Relaxed surfaces of Ag3Cs2 (P-3m1)

Miller indices refer to the conventional cell with roughly a = 4.8 Å, c = 10.8 Å. A slab's termination, or an adsorbate's site, needn't be the most stable one. Unless it was free, the lattice is the bulk crystal's, which may come from another functional.

A (0001) slab (Ag3Cs2), relaxed in PBEsol:
5
Lattice="4.7839 0 0 -2.3919 4.1429 0 0 0 22.3499" pbc="T T F"
Cs 2.392 1.381 8.207
Ag 0 2.762 10.833
Ag 0 0 11.175
Ag 2.392 1.381 11.517
Cs 0 2.762 14.143
